Relaxed point defects in SnNaS2Sr4Se2 (P2/c)

Each is one defect in a periodic cell, named by the atoms that it adds and removes. Nearby atoms may have rearranged, and its site needn't be the most stable one. Unless it was free, the lattice is the bulk crystal's, which may come from another functional.

One S vacancy (Na8S15Se16Sn8Sr32), relaxed in r2SCAN:
79
Lattice="2.4932 0 -12.0744 4.9864 -12.3948 -24.1488 -18.2534 0 12.1674" pbc="T T T"
Sn 5.637 -11.848 -32.365
S 1.336 -12.328 -29.591
Na 4.098 -11.846 -29.337
Se 0.852 -9.404 -26.43
Sr 3.963 -9.321 -25.969
S -5.883 -12.336 -24.651
Sr -2.901 -12.39 -24.103
Sr 0.135 -9.433 -23.379
Sr 3.234 -6.187 -22.825
Sn 3.543 -9.781 -22.354
Sn -10.191 -11.865 -21.864
Sr -6.55 -12.266 -21.642
Se -3.522 -12.349 -21.083
Sr -3.522 -9.229 -21.082
Sr -0.499 -12.258 -20.52
S -0.575 -9.24 -20.445
Sr -0.428 -6.174 -20.434
Sn -10.569 -9.821 -19.791
S 2.527 -6.007 -19.804
Na 2.078 -8.8 -19.575
Sr -7.167 -9.439 -18.778
Sr -4.129 -12.383 -18.061
Se -4.157 -9.286 -18.058
Sr -4.138 -6.195 -18.061
Sr -1.076 -9.302 -17.46
Se -1.059 -6.113 -17.417
S 1.838 -9.126 -16.803
Sr 1.998 -6.196 -16.784
Sr -11.003 -9.331 -16.191
Se -7.888 -9.407 -15.732
Sr -4.766 -9.333 -15.042
Se -4.764 -6.255 -15.045
Sr -1.669 -6.222 -14.396
S -1.815 -3.146 -14.407
S 1.275 -6.37 -13.763
Na 0.83 -3.59 -13.536
S -11.367 -9.131 -13.286
Na -11.137 -11.855 -12.834
Se -8.473 -6.118 -12.672
Sr -8.452 -9.309 -12.626
Se -5.375 -9.291 -12.028
Sr -5.391 -6.195 -12.027
Se -2.313 -6.266 -11.379
Sr -2.331 -3.08 -11.43
Na 0.349 -0.531 -11.248
S 0.587 -3.259 -10.756
Na -11.61 -8.803 -10.513
S -12.056 -5.999 -10.266
Sr -9.108 -6.169 -9.656
S -8.962 -9.241 -9.64
Se -6.015 -6.133 -9.006
Sr -6.012 -3.056 -9.011
Se -2.89 -2.983 -8.318
Sr 0.18 -3.068 -7.872
Sr -12.783 -6.235 -7.272
Se -9.735 -6.247 -6.64
Sr -9.631 -3.068 -6.572
Se -6.604 -3.094 -5.99
Sr -3.598 -2.95 -5.263
Na -12.833 -3.587 -4.536
S -13.292 -6.376 -4.264
Sn -0.196 -2.598 -4.267
Sr -10.353 -6.222 -3.618
S -10.185 -3.156 -3.607
Sr -10.288 -0.133 -3.551
Sr -7.248 -3.16 -2.963
Se -7.258 -0.042 -2.971
Sr -4.231 -0.123 -2.401
Sn -0.602 -0.562 -2.168
Sn -14.31 -2.611 -1.72
Sr -14.016 -6.204 -1.238
Sr -10.907 -2.957 -0.679
Se -7.899 -3.096 0.054
S -4.912 -0.056 0.599
Sr -14.748 -3.058 1.861
Se -11.645 -2.989 2.386
Na -14.873 -0.683 5.258
S -12.087 -0.057 5.537
Sn -16.406 -0.579 8.269
